Hexagonal Hf2CBi from first principles

This crystal was modelled from Hf2CSb (P63/mmc; itself a constructed crystal) by replacing Sb by Bi.

We optimised the atoms and lattice with plane-wave r2SCAN in our DFT code, keeping the symmetry. For comparison we relaxed it with the hybrid HSE06 (our DFT code), PBEsol (our DFT code) and the machine-learned potential SevenNet-0.

Computing times, on virtual CPUs of a shared AMD EPYC server
Method | k-points | One run
r2SCAN (our DFT code) | 12×12×3 | 56 s on 1 CPU
r2SCAN (VASP) | 12×12×3 | not given
PBEsol (our DFT code) | 12×12×3 | 32 s on 1 CPU
TPSS (VASP) | 12×12×3 | not given
HSE06 (our DFT code) | 10×10×3 | 36 s on 8 CPUs
SevenNet-0 | n/a | under 1 s on 1 CPU
One run is the wall time to compute the 8-atom cell from scratch, at fixed geometry with those k-points, plus any analysis of its bands, orbitals and charges, which differs between methods.

The formation energy's elemental references include diamond-cubic C. HSE06 tends to make a metal's bands too wide and its moments too large, so a GGA is often nearer to measurement. The density of states is a broadened average over interpolated bands, and can be 20% or more from the value at the Fermi level itself.

The crystal is hexagonal, P63/mmc (No. 194), with a = 3.443 Å, c = 14.136 Å. Its sites are C 2a (0, 0, 0); Bi 2c (1/3, 2/3, 1/4); Hf 4f (2/3, 1/3, 0.0824).

Property | Method and value
Formation energy (eV/atom) | r2SCAN gives −0.689, HSE06 gives −0.689, PBEsol gives −0.672, SevenNet-0 gives −0.700
Volume per atom (Å³) | r2SCAN gives 18.14, HSE06 gives 18.06, PBEsol gives 17.72, SevenNet-0 gives 18.25
Bulk modulus (GPa) | r2SCAN gives 137, HSE06 gives 139, PBEsol gives 140, SevenNet-0 gives 119
Density of states at E_F (states/eV per atom) | r2SCAN gives 0.41, HSE06 gives 0.37, PBEsol gives 0.43
Shear modulus (GPa) | r2SCAN gives 58, SevenNet-0 gives 47
Debye temperature from elasticity (K) | r2SCAN gives 265, SevenNet-0 gives 241
Highest phonon at Γ (cm⁻¹) | HSE06 gives 578, PBEsol gives 582, SevenNet-0 gives 443

It has no band gap in r2SCAN, and the states at the Fermi level are mainly Hf d and Bi p. It has none in HSE06 either.

At 0 K, PBEsol finds no imaginary vibration at the zone centre.